Relaxed structures: P63/m Nb3S4(10-10) on I4/mmm OsAl2(001)

3 cells of Nb3S4(10-10) on 10 of OsAl2(001), with [0001] along [3-10]; the film is strained by +3.9% and −1.9% in the plane and −0.1% along its normal. The learned potential PET-MAD placed the film on the substrate, for up to three pairs of terminations. DFT then relaxed up to 6 Å on each side of the interface, with the rest of the substrate held and the rest of the film rigid, and the same atoms of each slab alone.

The interface (120 Al, 36 Nb, 60 Os and 48 S atoms), relaxed in r2SCAN+rVV10:
264
Lattice="3.1491 9.4473 0 -9.4473 3.1491 0 0 0 53.76" pbc="T T F"
Al -9.442 3.151 6.712
Al -6.293 3.151 6.712
Al -3.144 3.151 6.712
Al 0.006 3.151 6.712
Al -6.293 6.3 6.712
Al -3.144 6.3 6.712
Al 0.006 6.3 6.712
Al -6.293 9.449 6.712
Al -3.144 9.449 6.712
Al 0.006 9.449 6.712
Os -4.719 1.575 8.027
Os -1.569 1.575 8.027
Os -7.868 4.724 8.027
Os -4.719 4.724 8.027
Os -1.569 4.724 8.027
Os -7.868 7.873 8.027
Os -4.718 7.873 8.027
Os -1.569 7.873 8.027
Os 1.58 7.873 8.027
Os -4.718 11.022 8.027
Al -9.444 3.15 9.348
Al -6.295 3.15 9.348
Al -3.146 3.15 9.348
Al 0.004 3.15 9.348
Al -6.295 6.299 9.348
Al -3.146 6.299 9.348
Al 0.004 6.299 9.348
Al -6.295 9.448 9.348
Al -3.146 9.448 9.348
Al 0.004 9.448 9.348
Al -4.722 1.575 10.827
Al -1.573 1.575 10.827
Al -7.871 4.725 10.827
Al -4.722 4.724 10.827
Al -1.573 4.724 10.827
Al -7.871 7.874 10.827
Al -4.722 7.874 10.827
Al -1.573 7.874 10.827
Al 1.576 7.874 10.827
Al -4.722 11.023 10.827
Os 0 0 12.132
Os -6.298 3.149 12.132
Os -3.149 3.149 12.132
Os 0 3.149 12.132
Os -6.298 6.298 12.132
Os -3.149 6.298 12.132
Os 0 6.298 12.132
Os -6.298 9.447 12.132
Os -3.149 9.447 12.132
Os 0 9.447 12.132
Al -4.724 1.575 13.469
Al -1.575 1.575 13.469
Al -7.873 4.724 13.469
Al -4.724 4.724 13.469
Al -1.575 4.724 13.469
Al 1.575 4.724 13.469
Al -4.724 7.873 13.469
Al -1.575 7.873 13.469
Al 1.575 7.873 13.469
Al -4.724 11.022 13.469
Al 0 0 14.938
Al -6.298 3.149 14.938
Al -3.149 3.149 14.938
Al 0 3.149 14.938
Al -6.298 6.298 14.938
Al -3.149 6.298 14.938
Al 0 6.298 14.938
Al -6.298 9.447 14.938
Al -3.149 9.447 14.938
Al 0 9.447 14.938
Os -4.724 1.575 16.275
Os -1.575 1.575 16.275
Os -7.873 4.724 16.275
Os -4.724 4.724 16.275
Os -1.575 4.724 16.275
Os 1.575 4.724 16.275
Os -4.724 7.873 16.275
Os -1.575 7.873 16.275
Os 1.575 7.873 16.275
Os -4.724 11.022 16.275
Al 0 0 17.612
Al -6.298 3.149 17.612
Al -3.149 3.149 17.612
Al 0 3.149 17.612
Al -6.298 6.298 17.612
Al -3.149 6.298 17.612
Al 0 6.298 17.612
Al -6.298 9.447 17.612
Al -3.149 9.447 17.612
Al 0 9.447 17.612
Al -4.724 1.575 19.08
Al -1.575 1.575 19.08
Al -7.873 4.724 19.08
Al -4.724 4.724 19.08
Al -1.575 4.724 19.08
Al 1.575 4.724 19.08
Al -4.724 7.873 19.08
Al -1.575 7.873 19.08
Al 1.575 7.873 19.08
Al -4.724 11.022 19.08
Os 0 0 20.417
Os -6.298 3.149 20.417
Os -3.149 3.149 20.417
Os 0 3.149 20.417
Os -6.298 6.298 20.417
Os -3.149 6.298 20.417
Os 0 6.298 20.417
Os -6.298 9.447 20.417
Os -3.149 9.447 20.417
Os 0 9.447 20.417
Al -4.724 1.575 21.754
Al -1.575 1.575 21.754
Al -7.873 4.724 21.754
Al -4.724 4.724 21.754
Al -1.575 4.724 21.754
Al 1.575 4.724 21.754
Al -4.724 7.873 21.754
Al -1.575 7.873 21.754
Al 1.575 7.873 21.754
Al -4.724 11.022 21.754
Al 0 0 23.222
Al -6.298 3.149 23.222
Al -3.149 3.149 23.222
Al 0 3.149 23.222
Al -6.298 6.298 23.222
Al -3.149 6.298 23.222
Al 0 6.298 23.222
Al -6.298 9.447 23.222
Al -3.149 9.447 23.222
Al 0 9.447 23.222
Os -4.724 1.575 24.559
Os -1.575 1.575 24.559
Os -7.873 4.724 24.559
Os -4.724 4.724 24.559
Os -1.575 4.724 24.559
Os 1.575 4.724 24.559
Os -4.724 7.873 24.559
Os -1.575 7.873 24.559
Os 1.575 7.873 24.559
Os -4.724 11.022 24.559
Al -6.313 3.149 25.908
Al -3.141 3.149 25.907
Al -0.009 3.149 25.904
Al -6.295 6.303 25.906
Al -3.155 6.301 25.909
Al 0.006 6.296 25.91
Al -6.291 9.45 25.906
Al -3.162 9.45 25.911
Al 0.012 9.445 25.909
Al 3.148 9.442 25.908
Al -4.725 4.735 27.349
Al -1.57 11.018 27.338
Al -1.57 1.563 27.399
Al -7.902 4.736 27.363
Al -1.574 4.722 27.376
Al -7.863 7.876 27.372
Al -4.722 7.883 27.398
Al -1.573 7.869 27.358
Al 1.587 7.867 27.399
Al -4.743 11.008 27.403
Os -6.329 3.159 28.565
Os -3.165 3.169 28.599
Os -3.152 6.302 28.639
Os -0.003 3.134 28.68
Os -9.432 3.155 28.722
Os -6.309 6.286 28.651
Os -0.005 6.264 28.674
Os -6.281 9.447 28.738
Os -0.001 9.448 28.667
Os -3.123 9.464 28.659
Al -4.74 1.772 29.955
Al -7.789 4.692 30.044
Al -1.556 7.842 29.963
Al -7.855 7.852 29.996
Al 1.55 7.883 30.027
Al -1.661 1.617 30.098
Al -1.651 4.639 30.076
Al -4.731 4.778 30.064
Al -4.69 7.821 30.102
Al -4.656 10.998 30.142
Nb -3.411 3.278 31.947
Nb -2.547 6.45 31.999
Nb -1.513 9.604 31.992
S -5.827 4.12 32.283
S -4.898 7.328 32.381
S -3.828 10.464 32.354
S -3.024 1.353 33.358
S -1.933 4.545 33.39
S -0.947 7.673 33.369
Nb -5.364 2.212 33.737
Nb -4.295 5.349 33.759
Nb -3.293 8.514 33.793
S -7.475 2.927 35.201
S -6.423 6.061 35.204
S -5.392 9.222 35.22
S -4.181 3.553 35.632
S -3.136 6.711 35.648
S -2.095 9.868 35.649
S -0.557 2.35 35.725
S 0.496 5.502 35.732
S 1.54 8.646 35.728
Nb -2.792 1.346 35.972
Nb -1.742 4.498 35.976
Nb -0.697 7.643 35.97
Nb -7.645 4.723 36.857
Nb -6.598 7.864 36.861
Nb -5.545 11.029 36.86
Nb -5.988 2.412 37.138
Nb -4.936 5.555 37.141
Nb -3.889 8.708 37.144
Nb -1.385 2.632 38.068
Nb -0.335 5.781 38.068
Nb 0.714 8.93 38.068
S -3.638 1.622 38.279
S -2.588 4.771 38.279
S -1.538 7.92 38.279
S 0 0.432 38.36
S 1.05 3.581 38.36
S 2.1 6.73 38.36
S -6.155 4.211 38.786
S -5.105 7.36 38.786
S -4.055 10.509 38.786
Nb -8.265 4.932 40.219
Nb -7.216 8.081 40.219
Nb -6.166 11.23 40.219
S -1.147 2.56 40.671
S -0.097 5.709 40.671
S 0.953 8.858 40.671
S -7.731 3.013 41.643
S -6.681 6.162 41.643
S -5.631 9.311 41.643
Nb -0.611 0.643 42.098
Nb 0.439 3.792 42.098
Nb 1.489 6.941 42.098
S -2.673 1.329 43.621
S -1.623 4.478 43.621
S -0.573 7.627 43.621
S -5.142 3.901 43.897
S -4.093 7.05 43.897
S -3.043 10.199 43.897
S 0.653 1.968 43.952
S 1.703 5.117 43.952
S 2.753 8.266 43.952
Nb -7.413 2.908 44.179
Nb -6.363 6.057 44.179
Nb -5.313 9.206 44.179
Nb -2.828 3.128 45.296
Nb -1.778 6.277 45.296
Nb -0.728 9.427 45.296
Nb -1.107 0.809 45.451
Nb -0.057 3.958 45.451
Nb 0.992 7.108 45.451
Nb -5.87 4.148 46.166
Nb -4.82 7.297 46.166
Nb -3.771 10.447 46.166
S -8.08 3.134 46.591
S -7.03 6.283 46.591
S -5.98 9.432 46.591
S -4.656 1.99 46.769
S -3.606 5.139 46.769
S -2.557 8.289 46.769
S -1.234 2.6 47.082
S -0.184 5.75 47.082
S 0.865 8.899 47.082

The strained slab of P63/m Nb3S4(10-10) alone (36 Nb and 48 S atoms), relaxed in r2SCAN+rVV10:
84
Lattice="3.1491 9.4473 0 -9.4473 3.1491 0 0 0 28.8" pbc="T T F"
Nb -3.667 3.397 6.855
Nb -2.617 6.547 6.855
Nb -1.567 9.695 6.854
S -5.895 4.141 7.071
S -4.846 7.29 7.071
S -3.796 10.439 7.071
S -3.018 1.432 8.141
S -1.968 4.581 8.141
S -0.918 7.73 8.141
Nb -5.395 2.225 8.559
Nb -4.346 5.374 8.559
Nb -3.296 8.523 8.559
S -7.496 2.929 10.038
S -6.446 6.078 10.038
S -5.397 9.227 10.038
S -4.201 3.575 10.481
S -3.151 6.724 10.482
S -2.102 9.873 10.482
S -0.581 2.371 10.553
S 0.469 5.52 10.553
S 1.519 8.669 10.553
Nb -2.816 1.366 10.804
Nb -1.766 4.515 10.804
Nb -0.716 7.664 10.805
Nb -7.666 4.734 11.688
Nb -6.616 7.883 11.688
Nb -5.567 11.033 11.688
Nb -6.004 2.423 11.977
Nb -4.955 5.572 11.977
Nb -3.905 8.721 11.977
Nb -1.406 2.646 12.897
Nb -0.356 5.795 12.897
Nb 0.693 8.944 12.897
S -3.659 1.637 13.108
S -2.609 4.786 13.108
S -1.559 7.935 13.108
S -0.021 0.446 13.189
S 1.029 3.595 13.189
S 2.079 6.745 13.189
S -6.176 4.226 13.615
S -5.126 7.375 13.615
S -4.076 10.524 13.615
Nb -8.287 4.946 15.048
Nb -7.237 8.095 15.048
Nb -6.187 11.244 15.048
S -1.168 2.575 15.5
S -0.118 5.724 15.5
S 0.932 8.873 15.5
S -7.752 3.028 16.473
S -6.702 6.177 16.473
S -5.652 9.326 16.473
Nb -0.632 0.657 16.927
Nb 0.418 3.806 16.927
Nb 1.468 6.955 16.927
S -2.694 1.344 18.451
S -1.644 4.493 18.451
S -0.594 7.642 18.451
S -5.163 3.916 18.727
S -4.114 7.065 18.727
S -3.064 10.214 18.727
S 0.632 1.982 18.782
S 1.682 5.132 18.782
S 2.732 8.281 18.782
Nb -7.434 2.922 19.008
Nb -6.384 6.072 19.008
Nb -5.334 9.221 19.008
Nb -2.849 3.143 20.125
Nb -1.799 6.292 20.125
Nb -0.749 9.441 20.125
Nb -1.128 0.824 20.28
Nb -0.078 3.973 20.28
Nb 0.971 7.122 20.28
Nb -5.891 4.163 20.995
Nb -4.841 7.312 20.995
Nb -3.792 10.461 20.995
S -8.101 3.149 21.42
S -7.051 6.298 21.42
S -6.001 9.447 21.42
S -4.677 2.005 21.598
S -3.627 5.154 21.598
S -2.578 8.303 21.598
S -1.255 2.615 21.911
S -0.205 5.764 21.911
S 0.844 8.913 21.911

The interface (120 Al, 36 Nb, 60 Os and 48 S atoms), relaxed in r2SCAN+rVV10:
264
Lattice="3.1491 9.4473 0 -9.4473 3.1491 0 0 0 53.76" pbc="T T F"
Al -9.442 3.151 6.745
Al -6.293 3.151 6.745
Al -3.144 3.151 6.745
Al 0.006 3.151 6.745
Al -6.293 6.3 6.745
Al -3.144 6.3 6.745
Al 0.006 6.3 6.745
Al -6.293 9.449 6.745
Al -3.144 9.449 6.745
Al 0.006 9.449 6.745
Os -4.719 1.575 8.06
Os -1.569 1.575 8.06
Os -7.868 4.724 8.06
Os -4.719 4.724 8.06
Os -1.569 4.724 8.06
Os -7.868 7.873 8.06
Os -4.718 7.873 8.06
Os -1.569 7.873 8.06
Os 1.58 7.873 8.06
Os -4.718 11.022 8.06
Al -9.444 3.15 9.38
Al -6.295 3.15 9.38
Al -3.146 3.15 9.38
Al 0.004 3.15 9.38
Al -6.295 6.299 9.38
Al -3.146 6.299 9.38
Al 0.004 6.299 9.38
Al -6.295 9.448 9.38
Al -3.146 9.448 9.38
Al 0.004 9.448 9.38
Al -4.722 1.575 10.86
Al -1.573 1.575 10.86
Al -7.871 4.725 10.86
Al -4.722 4.724 10.86
Al -1.573 4.724 10.86
Al -7.871 7.874 10.86
Al -4.722 7.874 10.86
Al -1.573 7.874 10.86
Al 1.576 7.874 10.86
Al -4.722 11.023 10.86
Os 0 0 12.165
Os -6.298 3.149 12.165
Os -3.149 3.149 12.165
Os 0 3.149 12.165
Os -6.298 6.298 12.165
Os -3.149 6.298 12.165
Os 0 6.298 12.165
Os -6.298 9.447 12.165
Os -3.149 9.447 12.165
Os 0 9.447 12.165
Al -4.724 1.575 13.502
Al -1.575 1.575 13.502
Al -7.873 4.724 13.502
Al -4.724 4.724 13.502
Al -1.575 4.724 13.502
Al 1.575 4.724 13.502
Al -4.724 7.873 13.502
Al -1.575 7.873 13.502
Al 1.575 7.873 13.502
Al -4.724 11.022 13.502
Al 0 0 14.97
Al -6.298 3.149 14.97
Al -3.149 3.149 14.97
Al 0 3.149 14.97
Al -6.298 6.298 14.97
Al -3.149 6.298 14.97
Al 0 6.298 14.97
Al -6.298 9.447 14.97
Al -3.149 9.447 14.97
Al 0 9.447 14.97
Os -4.724 1.575 16.307
Os -1.575 1.575 16.307
Os -7.873 4.724 16.307
Os -4.724 4.724 16.307
Os -1.575 4.724 16.307
Os 1.575 4.724 16.307
Os -4.724 7.873 16.307
Os -1.575 7.873 16.307
Os 1.575 7.873 16.307
Os -4.724 11.022 16.307
Al 0 0 17.644
Al -6.298 3.149 17.644
Al -3.149 3.149 17.644
Al 0 3.149 17.644
Al -6.298 6.298 17.644
Al -3.149 6.298 17.644
Al 0 6.298 17.644
Al -6.298 9.447 17.644
Al -3.149 9.447 17.644
Al 0 9.447 17.644
Al -4.724 1.575 19.112
Al -1.575 1.575 19.112
Al -7.873 4.724 19.112
Al -4.724 4.724 19.112
Al -1.575 4.724 19.112
Al 1.575 4.724 19.112
Al -4.724 7.873 19.112
Al -1.575 7.873 19.112
Al 1.575 7.873 19.112
Al -4.724 11.022 19.112
Os 0 0 20.45
Os -6.298 3.149 20.45
Os -3.149 3.149 20.45
Os 0 3.149 20.45
Os -6.298 6.298 20.45
Os -3.149 6.298 20.45
Os 0 6.298 20.45
Os -6.298 9.447 20.45
Os -3.149 9.447 20.45
Os 0 9.447 20.45
Al -4.724 1.575 21.787
Al -1.575 1.575 21.787
Al -7.873 4.724 21.787
Al -4.724 4.724 21.787
Al -1.575 4.724 21.787
Al 1.575 4.724 21.787
Al -4.724 7.873 21.787
Al -1.575 7.873 21.787
Al 1.575 7.873 21.787
Al -4.724 11.022 21.787
Al 0 0 23.255
Al -6.298 3.149 23.255
Al -3.149 3.149 23.255
Al 0 3.149 23.255
Al -6.298 6.298 23.255
Al -3.149 6.298 23.255
Al 0 6.298 23.255
Al -6.298 9.447 23.255
Al -3.149 9.447 23.255
Al 0 9.447 23.255
Os -4.724 1.575 24.592
Os -1.575 1.575 24.592
Os -7.873 4.724 24.592
Os -4.724 4.724 24.592
Os -1.575 4.724 24.592
Os 1.575 4.724 24.592
Os -4.724 7.873 24.592
Os -1.575 7.873 24.592
Os 1.575 7.873 24.592
Os -4.724 11.022 24.592
Al -9.427 3.143 25.942
Al -6.29 3.142 25.939
Al -3.163 3.142 25.949
Al 0.002 3.142 25.934
Al -6.289 6.301 25.948
Al -3.157 6.304 25.941
Al -0.017 6.31 25.938
Al -6.284 9.45 25.945
Al -3.149 9.45 25.93
Al -0.018 9.449 25.944
Al -1.564 1.562 27.371
Al -7.846 4.705 27.413
Al -4.727 4.719 27.436
Al -1.589 4.735 27.387
Al 1.553 4.731 27.362
Al -4.693 7.892 27.44
Al -1.607 7.885 27.449
Al 1.572 7.88 27.371
Al -4.685 11.018 27.451
Al -1.604 11.002 27.459
Os 0.002 3.143 28.63
Os -6.311 6.331 28.636
Os -6.322 9.445 28.647
Os -3.126 3.125 28.653
Os -9.43 3.151 28.663
Os -3.183 6.289 28.743
Os -0.02 6.303 28.661
Os 0.017 9.453 28.682
Os -6.255 3.155 28.787
Os -3.16 9.437 28.857
Al -1.513 1.56 30.037
Al -1.567 4.677 30.047
Al 1.509 4.73 30.031
Al 1.57 7.868 30.006
Al -4.705 4.736 30.138
Al -7.818 4.812 30.126
Al -4.771 11.073 30.134
Al -1.56 7.827 30.152
Al -4.841 7.89 30.152
Al -1.496 10.985 30.17
S -0.693 1.517 32.189
S 0.583 4.652 32.163
S 1.573 7.778 32.251
S -6.77 5.236 32.356
S -5.521 8.344 32.38
S -4.551 11.494 32.403
S -2.987 4.055 32.509
S -1.931 7.192 32.486
S -0.971 10.379 32.492
Nb -5.301 3.145 32.735
Nb -4.205 6.188 32.769
Nb -3.194 9.331 32.812
Nb -0.646 3.291 33.804
Nb 0.437 6.384 33.846
Nb 1.444 9.553 33.858
Nb -8.447 4.072 33.95
Nb -7.347 7.221 33.996
Nb -6.279 10.386 34.019
Nb -3.864 4.329 34.831
Nb -2.792 7.49 34.87
Nb -1.771 10.647 34.851
S -6.108 3.335 35.051
S -5.033 6.469 35.072
S -3.984 9.617 35.113
S -2.471 2.126 35.21
S -1.412 5.27 35.219
S -0.365 8.413 35.226
S 0.891 2.715 35.639
S -7.465 9.003 35.685
S -6.432 12.174 35.675
Nb -1.287 3.47 37.047
Nb -0.237 6.619 37.047
Nb 0.813 9.768 37.047
S -3.615 4.247 37.5
S -2.566 7.396 37.5
S -1.516 10.545 37.5
S -0.752 1.551 38.472
S 0.298 4.7 38.472
S 1.347 7.849 38.472
Nb -3.079 2.33 38.926
Nb -2.03 5.479 38.926
Nb -0.98 8.628 38.926
S -5.201 3.051 40.357
S -4.151 6.2 40.357
S -3.101 9.349 40.357
S -1.906 3.681 40.781
S -0.856 6.83 40.781
S 0.194 9.979 40.781
S -7.714 5.642 40.866
S -6.664 8.791 40.866
S -5.614 11.94 40.866
Nb -0.516 1.484 41.079
Nb 0.534 4.633 41.079
Nb 1.584 7.782 41.079
Nb -5.374 4.854 42.002
Nb -4.324 8.004 42.002
Nb -3.275 11.153 42.002
Nb -3.711 2.549 42.276
Nb -2.662 5.698 42.276
Nb -1.612 8.847 42.276
Nb 0.88 2.768 43.18
Nb 1.93 5.918 43.18
Nb 2.98 9.067 43.18
S -1.369 1.768 43.395
S -0.319 4.918 43.395
S 0.731 8.067 43.395
S -7.183 3.706 43.486
S -6.133 6.855 43.486
S -5.083 10.004 43.486
S -3.884 4.356 43.927
S -2.834 7.505 43.927
S -1.784 10.655 43.927
Nb -5.996 5.063 45.367
Nb -4.946 8.213 45.367
Nb -3.897 11.362 45.367
S -8.374 5.852 45.78
S -7.325 9.001 45.78
S -6.275 12.15 45.78
S -5.51 3.151 46.865
S -4.46 6.301 46.865
S -3.41 9.45 46.865
Nb -7.725 3.887 47.085
Nb -6.675 7.036 47.085
Nb -5.625 10.185 47.085

The strained slab of P63/m Nb3S4(10-10) alone (36 Nb and 48 S atoms), relaxed in r2SCAN+rVV10:
84
Lattice="3.1491 9.4473 0 -9.4473 3.1491 0 0 0 28.8" pbc="T T F"
S -0.591 1.496 6.887
S 0.459 4.644 6.886
S 1.508 7.793 6.887
S -6.673 5.272 7.181
S -5.623 8.421 7.181
S -4.573 11.57 7.181
S -3.234 4.126 7.36
S -2.185 7.275 7.36
S -1.135 10.424 7.36
Nb -5.453 3.116 7.781
Nb -4.404 6.265 7.781
Nb -3.354 9.414 7.781
Nb -0.813 3.321 8.523
Nb 0.235 6.466 8.523
Nb 1.286 9.616 8.523
Nb -8.447 4.113 8.678
Nb -7.398 7.263 8.678
Nb -6.347 10.413 8.678
Nb -3.946 4.363 9.77
Nb -2.896 7.512 9.77
Nb -1.846 10.661 9.77
S -2.551 2.148 10.018
S -1.502 5.298 10.018
S -0.451 8.447 10.018
S -6.198 3.364 10.088
S -5.149 6.513 10.088
S -4.099 9.663 10.088
S 0.753 2.796 10.34
S 1.803 5.945 10.34
S 2.853 9.094 10.341
Nb -1.287 3.475 11.875
Nb -0.238 6.624 11.875
Nb 0.812 9.773 11.875
S -3.616 4.252 12.327
S -2.566 7.401 12.327
S -1.517 10.55 12.327
S -0.753 1.556 13.299
S 0.297 4.705 13.299
S 1.347 7.854 13.299
Nb -3.08 2.335 13.754
Nb -2.03 5.484 13.754
Nb -0.98 8.633 13.754
S -5.201 3.056 15.184
S -4.152 6.205 15.184
S -3.102 9.354 15.184
S -1.906 3.686 15.608
S -0.856 6.835 15.608
S 0.193 9.984 15.608
S -7.714 5.647 15.693
S -6.665 8.796 15.693
S -5.615 11.945 15.693
Nb -0.516 1.489 15.906
Nb 0.533 4.638 15.906
Nb 1.583 7.787 15.906
Nb -5.374 4.859 16.829
Nb -4.325 8.009 16.829
Nb -3.275 11.158 16.829
Nb -3.712 2.554 17.103
Nb -2.662 5.703 17.103
Nb -1.612 8.852 17.103
Nb 0.88 2.773 18.008
Nb 1.929 5.923 18.008
Nb 2.979 9.072 18.008
S -1.369 1.774 18.222
S -0.319 4.923 18.222
S 0.73 8.072 18.222
S -7.183 3.711 18.313
S -6.133 6.86 18.313
S -5.084 10.009 18.313
S -3.884 4.361 18.754
S -2.835 7.51 18.754
S -1.785 10.659 18.754
Nb -5.997 5.068 20.195
Nb -4.947 8.217 20.195
Nb -3.897 11.367 20.195
S -8.375 5.857 20.608
S -7.325 9.006 20.608
S -6.276 12.155 20.608
S -5.51 3.156 21.692
S -4.461 6.306 21.692
S -3.411 9.455 21.692
Nb -7.725 3.892 21.913
Nb -6.675 7.041 21.913
Nb -5.626 10.19 21.913
